Relaxed structures: Pmc21 AlInN2(100) [wurtzite (11-20)] on Pm-3m CsBr(110)

4 cells of AlInN2(100) on 5 of CsBr(110), with [010] along [1-10]; the film is strained by +4.8% and −0.5% in the plane and −1.3% along its normal. The learned potential PET-MAD placed the film on the substrate, for up to three pairs of terminations. DFT then relaxed up to 6 Å on each side of the interface, with the rest of the substrate held and the rest of the film rigid, and the same atoms of each slab alone.

The interface (48 Al, 30 Br, 30 Cs, 48 In and 96 N atoms), relaxed in r2SCAN+rVV10:
252
Lattice="0 6.04 0 -21.3545 0 0 0 0 50.4" pbc="T T F"
Cs -17.083 3.019 7.331
Cs -12.812 3.019 7.331
Cs -8.541 3.019 7.331
Cs -4.271 3.019 7.331
Cs 0 3.019 7.331
Br -19.22 6.035 7.318
Br -14.949 6.035 7.318
Br -10.678 6.035 7.318
Br -6.407 6.035 7.318
Br -2.136 6.035 7.318
Cs -21.344 0.009 10.342
Cs -17.073 0.009 10.342
Cs -12.802 0.009 10.342
Cs -8.531 0.009 10.342
Cs -4.26 0.009 10.342
Br -19.228 3.018 10.336
Br -14.957 3.018 10.336
Br -10.686 3.018 10.336
Br -6.415 3.018 10.336
Br -2.144 3.018 10.336
Br -19.219 0 13.371
Br -14.948 0 13.371
Br -10.677 0 13.371
Br -6.406 0 13.371
Br -2.135 0 13.371
Cs -17.084 3.02 13.371
Cs -12.813 3.02 13.371
Cs -8.542 3.02 13.371
Cs -4.271 3.02 13.371
Cs 0 3.02 13.371
Cs -17.084 0 16.391
Cs -12.813 0 16.391
Cs -8.542 0 16.391
Cs -4.271 0 16.391
Cs 0 0 16.391
Br -19.219 3.02 16.391
Br -14.948 3.02 16.391
Br -10.677 3.02 16.391
Br -6.406 3.02 16.391
Br -2.135 3.02 16.391
Br -10.706 5.99 19.233
Cs -8.531 2.973 19.326
Br -6.354 6.017 19.27
Cs -12.729 2.986 19.416
Cs -17.049 3.019 19.461
Cs -4.346 3.03 19.511
Cs -0.006 3.072 19.48
Br -14.979 6.031 19.491
Br -19.188 0.03 19.577
Br -2.053 0.039 19.587
Br -10.599 2.873 22.165
Br -6.569 2.936 22.213
Cs -8.558 5.982 22.235
Cs -12.563 5.928 22.342
Cs -4.514 0.075 22.497
Cs -16.891 5.907 22.57
Cs -21.317 0.165 22.665
Br -19.276 3.219 23.19
Br -14.441 3.053 23.251
Br -2.819 3.148 23.45
N -19.025 0.03 25.291
N -8.32 0.002 25.333
N -5.612 4.538 25.342
N -13.677 5.993 25.308
N -2.99 6.029 25.328
N -10.999 4.517 25.364
N -16.388 4.557 25.396
N -0.294 4.554 25.379
Al -19.857 4.441 25.495
Al -14.591 4.404 25.462
Al -3.809 4.392 25.48
Al -9.248 4.532 25.684
Al -6.568 5.992 25.726
Al -17.322 6.003 25.83
Al -11.947 5.98 25.759
Al -1.273 5.985 25.791
In -14.494 1.195 26.837
In -6.424 3.272 26.847
In -19.835 1.231 26.858
In -3.795 1.214 26.857
In -9.131 1.254 26.874
In -11.846 3.248 26.866
In -17.152 3.261 26.892
In -1.127 3.266 26.863
N -11.32 1.142 27.029
N -5.987 1.149 27.023
N -0.652 1.155 27.049
N -14.027 3.344 26.96
N -19.337 3.367 26.977
N -8.633 3.369 27.003
N -3.319 3.351 26.998
N -16.667 1.158 27.067
N -19.089 0.036 28.559
N -13.749 0.031 28.56
N -8.414 0.039 28.564
N -3.074 0.033 28.572
Al -11.86 0.173 28.642
Al -6.514 0.179 28.634
Al -19.87 4.327 28.59
Al -14.53 4.32 28.585
Al -9.186 4.327 28.621
Al -3.847 4.323 28.593
N -16.423 4.474 28.58
N -11.084 4.463 28.559
N -5.748 4.47 28.568
N -0.41 4.471 28.572
Al -17.199 0.176 28.661
Al -1.184 0.176 28.651
N -16.689 1.127 30.208
N -11.35 1.127 30.208
N -6.012 1.127 30.208
N -0.673 1.127 30.208
In -19.834 1.219 30.209
In -14.496 1.219 30.209
In -9.157 1.219 30.209
In -3.818 1.219 30.209
In -17.166 3.295 30.208
In -11.827 3.295 30.208
In -6.488 3.295 30.208
In -1.15 3.295 30.208
N -19.358 3.388 30.208
N -14.02 3.388 30.208
N -8.681 3.388 30.208
N -3.342 3.388 30.208
N -19.091 0.024 31.831
N -13.753 0.024 31.831
N -8.414 0.024 31.831
N -3.076 0.024 31.831
Al -17.201 0.189 31.831
Al -11.862 0.189 31.831
Al -6.523 0.189 31.831
Al -1.185 0.189 31.831
Al -19.868 4.326 31.831
Al -14.53 4.326 31.831
Al -9.191 4.326 31.831
Al -3.852 4.326 31.831
N -16.421 4.49 31.831
N -11.082 4.49 31.831
N -5.743 4.49 31.831
N -0.405 4.49 31.831
N -16.689 1.127 33.453
N -11.35 1.127 33.453
N -6.012 1.127 33.453
N -0.673 1.127 33.453
In -19.834 1.219 33.454
In -14.496 1.219 33.454
In -9.157 1.219 33.454
In -3.818 1.219 33.454
In -17.166 3.295 33.453
In -11.827 3.295 33.453
In -6.488 3.295 33.453
In -1.15 3.295 33.453
N -19.358 3.388 33.453
N -14.02 3.388 33.453
N -8.681 3.388 33.453
N -3.342 3.388 33.453
N -19.091 0.024 35.076
N -13.753 0.024 35.076
N -8.414 0.024 35.076
N -3.076 0.024 35.076
Al -17.201 0.189 35.075
Al -11.862 0.189 35.075
Al -6.523 0.189 35.075
Al -1.185 0.189 35.075
Al -19.868 4.326 35.076
Al -14.53 4.326 35.076
Al -9.191 4.326 35.076
Al -3.852 4.326 35.076
N -16.421 4.49 35.076
N -11.082 4.49 35.076
N -5.743 4.49 35.076
N -0.405 4.49 35.076
N -16.689 1.127 36.698
N -11.35 1.127 36.698
N -6.012 1.127 36.698
N -0.673 1.127 36.698
In -19.834 1.219 36.698
In -14.496 1.219 36.698
In -9.157 1.219 36.698
In -3.818 1.219 36.698
In -17.166 3.295 36.698
In -11.827 3.295 36.698
In -6.488 3.295 36.698
In -1.15 3.295 36.698
N -19.358 3.388 36.698
N -14.02 3.388 36.698
N -8.681 3.388 36.698
N -3.342 3.388 36.698
N -19.091 0.024 38.321
N -13.753 0.024 38.321
N -8.414 0.024 38.321
N -3.076 0.024 38.321
Al -17.201 0.189 38.32
Al -11.862 0.189 38.32
Al -6.523 0.189 38.32
Al -1.185 0.189 38.32
Al -19.868 4.326 38.321
Al -14.53 4.326 38.321
Al -9.191 4.326 38.321
Al -3.852 4.326 38.321
N -16.421 4.49 38.321
N -11.082 4.49 38.321
N -5.743 4.49 38.321
N -0.405 4.49 38.321
N -16.693 1.129 39.925
N -11.355 1.129 39.925
N -6.016 1.129 39.925
N -0.677 1.129 39.925
In -19.835 1.219 39.932
In -14.496 1.219 39.932
In -9.158 1.219 39.932
In -3.819 1.219 39.932
In -17.166 3.293 39.929
In -11.827 3.293 39.929
In -6.489 3.293 39.929
In -1.15 3.293 39.929
N -19.362 3.385 39.925
N -14.024 3.385 39.925
N -8.685 3.385 39.925
N -3.346 3.385 39.925
N -19.067 0.014 41.599
N -13.728 0.014 41.599
N -8.389 0.014 41.599
N -3.051 0.014 41.599
Al -17.177 0.198 41.58
Al -11.839 0.198 41.58
Al -6.5 0.198 41.58
Al -1.161 0.198 41.58
Al -19.847 4.314 41.578
Al -14.508 4.314 41.578
Al -9.169 4.314 41.578
Al -3.831 4.314 41.578
N -16.397 4.497 41.598
N -11.059 4.497 41.598
N -5.72 4.497 41.598
N -0.382 4.497 41.598
In -17.237 3.176 43.044
In -11.898 3.176 43.044
In -6.559 3.176 43.044
In -1.221 3.176 43.044
N -16.626 1.178 43.081
N -11.287 1.178 43.081
N -5.949 1.178 43.081
N -0.61 1.178 43.081
In -19.905 1.331 43.05
In -14.566 1.331 43.05
In -9.227 1.331 43.05
In -3.889 1.331 43.05
N -19.296 3.33 43.078
N -13.958 3.33 43.078
N -8.619 3.33 43.078
N -3.28 3.33 43.078

The strained slab of Pmc21 AlInN2(100) [wurtzite (11-20)] alone (48 Al, 48 In and 96 N atoms), relaxed in r2SCAN+rVV10:
192
Lattice="0 6.04 0 -21.3545 0 0 0 0 30.72" pbc="T T F"
N -19.013 0.025 6.488
N -13.675 0.025 6.488
N -8.336 0.025 6.488
N -2.997 0.025 6.488
N -16.344 4.484 6.488
N -11.005 4.484 6.488
N -5.667 4.484 6.488
N -0.328 4.484 6.488
Al -19.93 4.553 6.791
Al -14.591 4.553 6.791
Al -9.252 4.553 6.791
Al -3.914 4.553 6.791
Al -17.26 5.996 6.791
Al -11.922 5.996 6.791
Al -6.583 5.996 6.791
Al -1.244 5.996 6.791
In -19.813 1.254 8.015
In -14.475 1.254 8.015
In -9.136 1.254 8.015
In -3.797 1.254 8.015
In -17.144 3.255 8.015
In -11.806 3.255 8.015
In -6.467 3.255 8.015
In -1.128 3.255 8.015
N -16.662 1.129 8.136
N -11.323 1.129 8.136
N -5.984 1.129 8.136
N -0.646 1.129 8.136
N -19.331 3.38 8.136
N -13.992 3.38 8.136
N -8.654 3.38 8.136
N -3.315 3.38 8.136
N -19.09 0.041 9.71
N -13.751 0.041 9.711
N -8.412 0.041 9.711
N -3.074 0.041 9.71
N -16.421 4.468 9.71
N -11.082 4.468 9.71
N -5.743 4.468 9.71
N -0.405 4.468 9.71
Al -17.195 0.175 9.758
Al -11.857 0.175 9.758
Al -6.518 0.175 9.758
Al -1.18 0.175 9.758
Al -19.865 4.333 9.758
Al -14.527 4.334 9.758
Al -9.188 4.333 9.758
Al -3.849 4.334 9.758
N -16.69 1.124 11.346
N -11.352 1.124 11.346
N -6.013 1.124 11.346
N -0.675 1.124 11.346
In -19.836 1.216 11.347
In -14.497 1.216 11.347
In -9.159 1.216 11.347
In -3.82 1.216 11.347
In -17.167 3.292 11.346
In -11.829 3.292 11.346
In -6.49 3.292 11.346
In -1.151 3.292 11.346
N -19.36 3.385 11.346
N -14.021 3.385 11.346
N -8.683 3.385 11.346
N -3.344 3.385 11.346
N -19.093 0.021 12.969
N -13.755 0.021 12.969
N -8.416 0.021 12.969
N -3.077 0.021 12.969
Al -17.202 0.186 12.969
Al -11.864 0.186 12.969
Al -6.525 0.186 12.969
Al -1.186 0.186 12.969
Al -19.87 4.323 12.969
Al -14.531 4.323 12.969
Al -9.193 4.323 12.969
Al -3.854 4.323 12.969
N -16.422 4.487 12.969
N -11.084 4.487 12.969
N -5.745 4.487 12.969
N -0.406 4.487 12.969
N -16.69 1.124 14.591
N -11.352 1.124 14.591
N -6.013 1.124 14.591
N -0.675 1.124 14.591
In -19.836 1.216 14.592
In -14.497 1.216 14.592
In -9.159 1.216 14.592
In -3.82 1.216 14.592
In -17.167 3.292 14.591
In -11.829 3.292 14.591
In -6.49 3.292 14.591
In -1.151 3.292 14.591
N -19.36 3.385 14.591
N -14.021 3.385 14.591
N -8.683 3.385 14.591
N -3.344 3.385 14.591
N -19.093 0.021 16.214
N -13.755 0.021 16.214
N -8.416 0.021 16.214
N -3.077 0.021 16.214
Al -17.202 0.186 16.213
Al -11.864 0.186 16.213
Al -6.525 0.186 16.213
Al -1.186 0.186 16.213
Al -19.87 4.323 16.214
Al -14.531 4.323 16.214
Al -9.193 4.323 16.214
Al -3.854 4.323 16.214
N -16.422 4.487 16.214
N -11.084 4.487 16.214
N -5.745 4.487 16.214
N -0.406 4.487 16.214
N -16.69 1.124 17.836
N -11.352 1.124 17.836
N -6.013 1.124 17.836
N -0.675 1.124 17.836
In -19.836 1.216 17.836
In -14.497 1.216 17.836
In -9.159 1.216 17.836
In -3.82 1.216 17.836
In -17.167 3.292 17.836
In -11.829 3.292 17.836
In -6.49 3.292 17.836
In -1.151 3.292 17.836
N -19.36 3.385 17.836
N -14.021 3.385 17.836
N -8.683 3.385 17.836
N -3.344 3.385 17.836
N -19.093 0.021 19.458
N -13.755 0.021 19.458
N -8.416 0.021 19.458
N -3.077 0.021 19.458
Al -17.202 0.186 19.458
Al -11.864 0.186 19.458
Al -6.525 0.186 19.458
Al -1.186 0.186 19.458
Al -19.87 4.323 19.459
Al -14.531 4.323 19.459
Al -9.193 4.323 19.459
Al -3.854 4.323 19.459
N -16.422 4.487 19.459
N -11.084 4.487 19.459
N -5.745 4.487 19.459
N -0.406 4.487 19.459
N -16.695 1.126 21.063
N -11.356 1.126 21.063
N -6.018 1.126 21.063
N -0.679 1.126 21.063
In -19.837 1.216 21.07
In -14.498 1.216 21.07
In -9.159 1.216 21.07
In -3.821 1.216 21.07
In -17.168 3.29 21.067
In -11.829 3.29 21.067
In -6.49 3.29 21.067
In -1.152 3.29 21.067
N -19.364 3.382 21.063
N -14.025 3.382 21.063
N -8.687 3.382 21.063
N -3.348 3.382 21.063
N -19.068 0.011 22.737
N -13.73 0.011 22.737
N -8.391 0.011 22.737
N -3.053 0.011 22.737
Al -17.179 0.195 22.718
Al -11.84 0.195 22.718
Al -6.502 0.195 22.718
Al -1.163 0.195 22.718
Al -19.849 4.311 22.716
Al -14.51 4.311 22.716
Al -9.171 4.311 22.716
Al -3.833 4.311 22.716
N -16.399 4.494 22.736
N -11.06 4.494 22.736
N -5.722 4.494 22.736
N -0.383 4.494 22.736
N -16.628 1.175 24.219
N -11.289 1.175 24.219
N -5.95 1.175 24.219
N -0.612 1.175 24.219
In -19.907 1.329 24.188
In -14.568 1.329 24.188
In -9.229 1.329 24.188
In -3.891 1.329 24.188
In -17.238 3.173 24.182
In -11.9 3.173 24.182
In -6.561 3.173 24.182
In -1.222 3.173 24.182
N -19.298 3.328 24.216
N -13.959 3.328 24.216
N -8.621 3.328 24.216
N -3.282 3.328 24.216

The interface (48 Al, 30 Br, 30 Cs, 48 In and 96 N atoms), relaxed in r2SCAN+rVV10:
252
Lattice="0 6.04 0 -21.3545 0 0 0 0 50.4" pbc="T T F"
Br -19.22 6.035 7.344
Br -14.949 6.035 7.344
Br -10.678 6.035 7.344
Br -6.407 6.035 7.344
Br -2.136 6.035 7.344
Cs -17.083 3.019 7.357
Cs -12.812 3.019 7.357
Cs -8.541 3.019 7.357
Cs -4.271 3.019 7.357
Cs 0 3.019 7.357
Cs -21.344 0.009 10.368
Cs -17.073 0.009 10.368
Cs -12.802 0.009 10.368
Cs -8.531 0.009 10.368
Cs -4.26 0.009 10.368
Br -19.228 3.018 10.361
Br -14.957 3.018 10.361
Br -10.686 3.018 10.361
Br -6.415 3.018 10.361
Br -2.144 3.018 10.361
Br -19.219 0 13.397
Br -14.948 0 13.397
Br -10.677 0 13.397
Br -6.406 0 13.397
Br -2.135 0 13.397
Cs -17.084 3.02 13.397
Cs -12.813 3.02 13.397
Cs -8.542 3.02 13.397
Cs -4.271 3.02 13.397
Cs 0 3.02 13.397
Cs -17.084 0 16.417
Cs -12.813 0 16.417
Cs -8.542 0 16.417
Cs -4.271 0 16.417
Cs 0 0 16.417
Br -19.219 3.02 16.417
Br -14.948 3.02 16.417
Br -10.677 3.02 16.417
Br -6.406 3.02 16.417
Br -2.135 3.02 16.417
Br -6.392 0.014 19.449
Br -14.922 0.073 19.439
Cs -4.282 2.947 19.406
Cs -0.011 2.915 19.434
Cs -17.069 3.032 19.407
Cs -12.794 3.135 19.388
Cs -8.552 3.092 19.41
Br -10.655 0.141 19.485
Br -2.106 5.908 19.501
Br -19.214 5.951 19.507
Br -6.434 3.114 22.31
Br -14.885 3.185 22.296
Br -19.207 2.697 22.4
Br -10.732 3.507 22.43
Cs -12.77 0.248 22.524
Br -2.268 2.601 22.464
Cs -4.21 5.791 22.541
Cs -8.398 0.013 22.563
Cs -16.847 0.199 22.566
Cs -21.285 5.942 22.582
In -3.299 2.226 25.249
In -11.324 3.999 25.25
N -16.125 1.986 25.339
N -0.079 1.999 25.346
In -19.362 2.241 25.251
In -14.064 2.284 25.349
In -6.039 3.944 25.322
N -8.105 4.234 25.34
N -13.395 4.259 25.34
N -2.766 4.269 25.343
N -10.77 1.967 25.357
N -5.365 1.969 25.351
In -8.724 2.239 25.408
In -16.72 3.991 25.398
In -0.718 3.98 25.442
N -18.77 4.265 25.356
N -18.558 0.925 26.79
N -13.221 0.915 26.799
N -7.857 0.889 26.82
N -2.53 0.914 26.799
Al -5.955 1.032 26.843
Al -13.97 5.201 26.843
Al -3.317 5.209 26.848
N -15.87 5.345 26.82
N -10.543 5.322 26.793
N -5.213 5.316 26.791
N -21.213 5.353 26.836
Al -16.665 1.045 26.857
Al -11.322 1.028 26.852
Al -0.638 1.054 26.855
Al -19.319 5.214 26.855
Al -8.649 5.189 26.854
N -16.173 1.989 28.504
N -10.836 1.978 28.504
N -5.497 1.981 28.503
N -0.157 1.995 28.508
In -19.315 2.098 28.46
In -13.974 2.093 28.478
In -8.639 2.086 28.488
In -3.303 2.092 28.459
In -16.646 4.156 28.491
In -11.305 4.15 28.461
In -5.965 4.151 28.474
In -0.637 4.158 28.501
N -18.839 4.267 28.507
N -13.503 4.262 28.504
N -8.164 4.253 28.507
N -2.83 4.264 28.503
N -18.575 0.893 30.101
N -13.236 0.893 30.101
N -7.898 0.893 30.101
N -2.559 0.893 30.101
Al -16.684 1.057 30.101
Al -11.345 1.057 30.101
Al -6.007 1.057 30.101
Al -0.668 1.057 30.101
Al -19.352 5.194 30.101
Al -14.013 5.194 30.101
Al -8.674 5.194 30.101
Al -3.336 5.194 30.101
N -21.242 5.358 30.101
N -15.904 5.358 30.101
N -10.565 5.358 30.101
N -5.227 5.358 30.101
N -16.172 1.995 31.724
N -10.834 1.995 31.724
N -5.495 1.995 31.724
N -0.156 1.995 31.724
In -19.318 2.087 31.724
In -13.979 2.087 31.724
In -8.64 2.087 31.724
In -3.302 2.087 31.724
In -16.649 4.164 31.723
In -11.31 4.164 31.723
In -5.972 4.164 31.723
In -0.633 4.164 31.723
N -18.842 4.256 31.723
N -13.503 4.256 31.723
N -8.164 4.256 31.723
N -2.826 4.256 31.723
N -18.575 0.893 33.346
N -13.236 0.893 33.346
N -7.898 0.893 33.346
N -2.559 0.893 33.346
Al -16.684 1.057 33.346
Al -11.345 1.057 33.346
Al -6.007 1.057 33.346
Al -0.668 1.057 33.346
Al -19.352 5.194 33.346
Al -14.013 5.194 33.346
Al -8.674 5.194 33.346
Al -3.336 5.194 33.346
N -21.242 5.358 33.346
N -15.904 5.358 33.346
N -10.565 5.358 33.346
N -5.227 5.358 33.346
N -16.172 1.995 34.968
N -10.834 1.995 34.968
N -5.495 1.995 34.968
N -0.156 1.995 34.968
In -19.318 2.087 34.969
In -13.979 2.087 34.969
In -8.64 2.087 34.969
In -3.302 2.087 34.969
In -16.649 4.164 34.968
In -11.31 4.164 34.968
In -5.972 4.164 34.968
In -0.633 4.164 34.968
N -18.842 4.256 34.968
N -13.503 4.256 34.968
N -8.164 4.256 34.968
N -2.826 4.256 34.968
N -18.575 0.893 36.591
N -13.236 0.893 36.591
N -7.898 0.893 36.591
N -2.559 0.893 36.591
Al -16.684 1.057 36.591
Al -11.345 1.057 36.591
Al -6.007 1.057 36.591
Al -0.668 1.057 36.591
Al -19.352 5.194 36.591
Al -14.013 5.194 36.591
Al -8.674 5.194 36.591
Al -3.336 5.194 36.591
N -21.242 5.358 36.591
N -15.904 5.358 36.591
N -10.565 5.358 36.591
N -5.227 5.358 36.591
N -16.172 1.995 38.213
N -10.834 1.995 38.213
N -5.495 1.995 38.213
N -0.156 1.995 38.213
In -19.318 2.087 38.214
In -13.979 2.087 38.214
In -8.64 2.087 38.214
In -3.302 2.087 38.214
In -16.649 4.164 38.213
In -11.31 4.164 38.213
In -5.972 4.164 38.213
In -0.633 4.164 38.213
N -18.842 4.256 38.213
N -13.503 4.256 38.213
N -8.164 4.256 38.213
N -2.826 4.256 38.213
Al -16.676 1.046 39.797
Al -11.338 1.046 39.797
Al -5.999 1.046 39.797
Al -0.66 1.046 39.797
Al -19.345 5.203 39.798
Al -14.006 5.203 39.798
Al -8.668 5.203 39.798
Al -3.329 5.203 39.798
N -18.573 0.916 39.85
N -13.234 0.916 39.85
N -7.896 0.916 39.85
N -2.557 0.916 39.85
N -21.242 5.334 39.851
N -15.903 5.334 39.851
N -10.564 5.334 39.851
N -5.226 5.334 39.851
N -16.136 2.005 41.42
N -10.798 2.005 41.42
N -5.459 2.005 41.42
N -0.121 2.005 41.42
N -18.805 4.244 41.421
N -13.466 4.244 41.421
N -8.128 4.244 41.421
N -2.789 4.244 41.421
In -19.291 2.124 41.544
In -13.952 2.124 41.544
In -8.613 2.124 41.544
In -3.275 2.124 41.544
In -16.622 4.124 41.544
In -11.283 4.124 41.544
In -5.944 4.124 41.544
In -0.606 4.124 41.544
Al -16.732 0.829 42.754
Al -11.394 0.829 42.754
Al -6.055 0.829 42.754
Al -0.716 0.829 42.754
Al -19.401 5.422 42.756
Al -14.062 5.422 42.756
Al -8.724 5.422 42.756
Al -3.385 5.422 42.756
N -18.484 0.891 43.059
N -13.145 0.891 43.059
N -7.806 0.891 43.059
N -2.468 0.891 43.059
N -21.153 5.36 43.057
N -15.814 5.36 43.057
N -10.475 5.36 43.057
N -5.137 5.36 43.057

The strained slab of Pmc21 AlInN2(100) [wurtzite (11-20)] alone (48 Al, 48 In and 96 N atoms), relaxed in r2SCAN+rVV10:
192
Lattice="0 6.04 0 -21.3545 0 0 0 0 30.72" pbc="T T F"
N -16.105 2.063 6.504
N -10.766 2.063 6.503
N -5.428 2.063 6.503
N -0.089 2.063 6.503
In -19.374 2.191 6.515
In -14.035 2.192 6.515
In -8.697 2.192 6.515
In -3.358 2.191 6.515
In -16.705 4.066 6.516
In -11.366 4.066 6.516
In -6.027 4.066 6.516
In -0.689 4.066 6.516
N -18.774 4.194 6.505
N -13.436 4.194 6.505
N -8.097 4.194 6.505
N -2.758 4.194 6.505
N -18.538 0.882 7.981
N -13.199 0.882 7.981
N -7.861 0.882 7.981
N -2.522 0.882 7.981
Al -16.651 1.076 8
Al -11.312 1.076 8
Al -5.974 1.076 8
Al -0.635 1.076 8
Al -19.32 5.183 8
Al -13.981 5.183 8
Al -8.643 5.183 8
Al -3.304 5.182 8
N -21.207 5.376 7.981
N -15.869 5.376 7.981
N -10.53 5.376 7.981
N -5.191 5.376 7.981
In -19.311 2.091 9.64
In -13.972 2.091 9.639
In -8.633 2.091 9.639
In -3.295 2.091 9.639
In -16.641 4.168 9.64
In -11.302 4.168 9.64
In -5.964 4.168 9.64
In -0.625 4.168 9.64
N -16.169 2.001 9.664
N -10.831 2.001 9.664
N -5.492 2.001 9.664
N -0.154 2.001 9.664
N -18.838 4.258 9.664
N -13.5 4.258 9.664
N -8.161 4.258 9.664
N -2.822 4.258 9.664
N -18.567 0.897 11.262
N -13.229 0.897 11.262
N -7.89 0.897 11.262
N -2.551 0.897 11.262
Al -16.677 1.061 11.261
Al -11.338 1.061 11.261
Al -5.999 1.061 11.261
Al -0.661 1.061 11.261
Al -19.344 5.199 11.262
Al -14.005 5.199 11.262
Al -8.667 5.199 11.262
Al -3.328 5.199 11.262
N -21.235 5.363 11.262
N -15.896 5.363 11.262
N -10.558 5.363 11.262
N -5.219 5.363 11.262
N -16.165 2 12.884
N -10.826 2 12.884
N -5.487 2 12.884
N -0.149 2 12.884
In -19.31 2.092 12.884
In -13.972 2.092 12.884
In -8.633 2.092 12.884
In -3.294 2.092 12.884
In -16.642 4.168 12.884
In -11.303 4.168 12.884
In -5.964 4.168 12.884
In -0.626 4.168 12.884
N -18.834 4.261 12.884
N -13.495 4.261 12.884
N -8.157 4.261 12.884
N -2.818 4.261 12.884
N -18.567 0.897 14.507
N -13.229 0.897 14.507
N -7.89 0.897 14.507
N -2.551 0.897 14.507
Al -16.677 1.061 14.506
Al -11.338 1.061 14.506
Al -5.999 1.061 14.506
Al -0.661 1.061 14.506
Al -19.344 5.199 14.507
Al -14.005 5.199 14.507
Al -8.667 5.199 14.507
Al -3.328 5.199 14.507
N -21.235 5.363 14.507
N -15.896 5.363 14.507
N -10.558 5.363 14.507
N -5.219 5.363 14.507
N -16.165 2 16.129
N -10.826 2 16.129
N -5.487 2 16.129
N -0.149 2 16.129
In -19.31 2.092 16.129
In -13.972 2.092 16.129
In -8.633 2.092 16.129
In -3.294 2.092 16.129
In -16.642 4.168 16.128
In -11.303 4.168 16.128
In -5.964 4.168 16.128
In -0.626 4.168 16.128
N -18.834 4.261 16.129
N -13.495 4.261 16.129
N -8.157 4.261 16.129
N -2.818 4.261 16.129
N -18.567 0.897 17.751
N -13.229 0.897 17.751
N -7.89 0.897 17.751
N -2.551 0.897 17.751
Al -16.677 1.061 17.751
Al -11.338 1.061 17.751
Al -5.999 1.061 17.751
Al -0.661 1.061 17.751
Al -19.344 5.199 17.751
Al -14.005 5.199 17.751
Al -8.667 5.199 17.751
Al -3.328 5.199 17.751
N -21.235 5.363 17.752
N -15.896 5.363 17.752
N -10.558 5.363 17.752
N -5.219 5.363 17.752
N -16.165 2 19.374
N -10.826 2 19.374
N -5.487 2 19.374
N -0.149 2 19.374
In -19.31 2.092 19.374
In -13.972 2.092 19.374
In -8.633 2.092 19.374
In -3.294 2.092 19.374
In -16.642 4.168 19.373
In -11.303 4.168 19.373
In -5.964 4.168 19.373
In -0.626 4.168 19.373
N -18.834 4.261 19.373
N -13.495 4.261 19.373
N -8.157 4.261 19.373
N -2.818 4.261 19.373
N -18.566 0.92 21.011
N -13.227 0.92 21.011
N -7.888 0.92 21.011
N -2.55 0.92 21.011
Al -16.669 1.051 20.957
Al -11.33 1.051 20.957
Al -5.992 1.051 20.957
Al -0.653 1.051 20.957
Al -19.337 5.208 20.958
Al -13.999 5.208 20.958
Al -8.66 5.208 20.958
Al -3.321 5.208 20.958
N -21.234 5.339 21.011
N -15.896 5.339 21.011
N -10.557 5.339 21.011
N -5.218 5.339 21.011
N -16.129 2.009 22.58
N -10.79 2.009 22.58
N -5.452 2.009 22.58
N -0.113 2.009 22.58
N -18.797 4.249 22.581
N -13.459 4.249 22.581
N -8.12 4.249 22.581
N -2.782 4.249 22.581
In -19.283 2.128 22.704
In -13.945 2.128 22.704
In -8.606 2.128 22.704
In -3.267 2.128 22.704
In -16.614 4.129 22.705
In -11.275 4.129 22.705
In -5.937 4.129 22.705
In -0.598 4.129 22.705
Al -16.725 0.833 23.915
Al -11.386 0.833 23.915
Al -6.048 0.833 23.915
Al -0.709 0.833 23.915
Al -19.394 5.426 23.916
Al -14.055 5.426 23.916
Al -8.716 5.426 23.916
Al -3.378 5.426 23.916
N -18.476 0.896 24.22
N -13.137 0.896 24.22
N -7.799 0.896 24.22
N -2.46 0.896 24.22
N -21.145 5.364 24.218
N -15.806 5.364 24.218
N -10.468 5.364 24.218
N -5.129 5.364 24.218
